Relaxed point defects in GaRhTi6 (Pm-3)

Each is one defect in a periodic cell, named by the atoms that it adds and removes. Nearby atoms may have rearranged, and its site needn't be the most stable one. Unless it was free, the lattice is the bulk crystal's, which may come from another functional.

One Ga vacancy (Ga7Rh8Ti48, net moment 30.3 μB), relaxed in r2SCAN:
63
Lattice="10.0802 0 0 0 10.0802 0 0 0 10.0802" pbc="T T T"
Ga 5.04 0 0
Ti 2.533 1.257 0
Ti 7.547 1.257 0
Ti 2.524 3.775 0
Ti 7.557 3.775 0
Ga 0 5.04 0
Ga 5.04 5.04 0
Ti 2.524 6.305 0
Ti 7.557 6.305 0
Ti 2.533 8.823 0
Ti 7.547 8.823 0
Ti 0 2.533 1.257
Ti 5.04 2.519 1.256
Ti 0 7.547 1.257
Ti 5.04 7.561 1.256
Ti 1.257 0 2.533
Ti 3.775 0 2.524
Ti 6.305 0 2.524
Ti 8.823 0 2.533
Rh 2.515 2.515 2.515
Rh 7.565 2.515 2.515
Ti 1.256 5.04 2.519
Ti 3.773 5.04 2.52
Ti 6.307 5.04 2.52
Ti 8.824 5.04 2.519
Rh 2.515 7.565 2.515
Rh 7.565 7.565 2.515
Ti 0 2.524 3.775
Ti 5.04 2.52 3.773
Ti 0 7.557 3.775
Ti 5.04 7.56 3.773
Ga 0 0 5.04
Ga 5.04 0 5.04
Ti 2.519 1.256 5.04
Ti 7.561 1.256 5.04
Ti 2.52 3.773 5.04
Ti 7.56 3.773 5.04
Ga 0 5.04 5.04
Ga 5.04 5.04 5.04
Ti 2.52 6.307 5.04
Ti 7.56 6.307 5.04
Ti 2.519 8.824 5.04
Ti 7.561 8.824 5.04
Ti 0 2.524 6.305
Ti 5.04 2.52 6.307
Ti 0 7.557 6.305
Ti 5.04 7.56 6.307
Ti 1.257 0 7.547
Ti 8.823 0 7.547
Ti 3.775 0 7.557
Ti 6.305 0 7.557
Rh 2.515 2.515 7.565
Rh 7.565 2.515 7.565
Ti 1.256 5.04 7.561
Ti 3.773 5.04 7.56
Ti 6.307 5.04 7.56
Ti 8.824 5.04 7.561
Rh 2.515 7.565 7.565
Rh 7.565 7.565 7.565
Ti 0 2.533 8.823
Ti 5.04 2.519 8.824
Ti 0 7.547 8.823
Ti 5.04 7.561 8.824
